Relaxed structures from a DFT study of a free-standing (-101) film of 8 cation layers cut from monoclinic (P21/c) ZrO2; with 1 × (O replaced by NH) on each face per 35 Å² cell

They can include metastable forms, forms that only their symmetry keeps from distorting, and reference structures, such as a clean host or a free molecule. Many lattices were held, and may come from another functional. Learned potentials proposed many of the starting structures, and made any amorphous part.

A film (2 H, 2 N, 30 O and 16 Zr atoms), relaxed in r2SCAN+rVV10:
50
Lattice="5.2336 0 0 0 6.7597 0 0 0 31.9" pbc="T T F"
H 2.123 4.858 7.001
N 2.503 4.645 7.922
O 1.392 0.901 8.932
Zr 2.446 2.84 9.026
O 3.858 1.247 9.161
Zr 2.709 6.183 9.368
O 0.69 3.12 10.004
O 3.263 4.069 10.317
Zr 0.146 1.107 10.643
O 1.225 5.894 10.844
O 3.968 6.316 11.132
Zr 5.018 4.366 11.358
O 1.858 1.339 11.946
O 4.496 2.373 12.043
Zr 2.394 6.139 12.725
O 1.346 4.155 12.859
Zr 2.822 2.616 13.223
O 3.861 4.615 13.165
O 3.38 0.651 13.967
O 0.774 6.353 13.976
Zr 0.202 4.368 14.712
O 1.259 2.395 14.819
O 3.967 2.852 15.103
Zr 5.018 0.891 15.226
O 4.442 5.674 15.937
O 1.825 4.599 15.962
Zr 2.401 2.621 16.671
O 1.35 0.661 16.794
O 3.875 1.118 17.079
Zr 2.818 5.905 17.186
O 0.762 2.862 17.928
O 3.391 3.919 17.921
Zr 0.206 0.897 18.674
O 1.244 5.66 18.733
O 3.963 6.119 19.039
Zr 5.011 4.134 19.172
O 1.881 1.144 19.854
O 4.477 2.176 19.953
Zr 2.402 5.91 20.54
O 1.353 3.959 20.764
O 3.842 4.381 21.054
Zr 2.764 2.409 21.254
O 0.645 6.207 21.576
O 3.308 0.396 21.893
Zr 0.094 4.093 22.529
O 1.243 2.271 22.737
Zr 5.066 0.677 22.871
O 4.011 2.616 22.965
N 5.127 5.633 23.975
H 4.753 5.421 24.899

A film (2 H, 2 N, 30 O and 16 Zr atoms), relaxed in r2SCAN+rVV10:
50
Lattice="5.2336 0 0 0 6.7597 0 0 0 30.9" pbc="T T F"
O 2.368 4.632 6.978
H 4.65 1.261 7.206
N 3.936 1.201 7.932
O 1.414 0.895 7.986
Zr 2.45 2.869 7.97
Zr 2.716 6.117 8.306
O 0.769 3.112 9.05
O 3.368 4.092 9.228
Zr 0.173 1.084 9.678
O 1.249 5.876 9.852
O 3.956 6.346 10.127
Zr 5.043 4.37 10.365
O 1.853 1.326 11.001
O 4.481 2.377 11.019
Zr 2.422 6.135 11.732
O 1.376 4.143 11.874
Zr 2.847 2.607 12.249
O 3.894 4.612 12.165
O 3.422 0.642 12.978
O 0.809 6.339 13.004
Zr 0.235 4.361 13.729
O 1.285 2.386 13.844
O 3.993 2.846 14.117
Zr 5.048 0.879 14.247
O 1.849 4.588 14.987
O 4.466 5.663 14.953
Zr 2.43 2.61 15.693
O 1.379 0.649 15.819
O 3.905 1.107 16.098
Zr 2.848 5.894 16.208
O 3.423 3.909 16.938
O 0.796 2.848 16.957
Zr 0.233 0.885 17.697
O 1.272 5.647 17.76
O 3.988 6.107 18.063
Zr 5.038 4.12 18.196
O 1.898 1.128 18.887
O 4.495 2.164 18.971
Zr 2.426 5.896 19.567
O 1.376 3.945 19.79
O 3.867 4.368 20.079
Zr 2.786 2.395 20.282
O 0.678 6.189 20.62
O 3.338 0.383 20.915
Zr 0.115 4.081 21.557
O 1.264 2.255 21.763
Zr 5.084 0.662 21.906
O 4.03 2.603 21.995
N 5.131 5.616 23.007
H 4.74 5.398 23.922
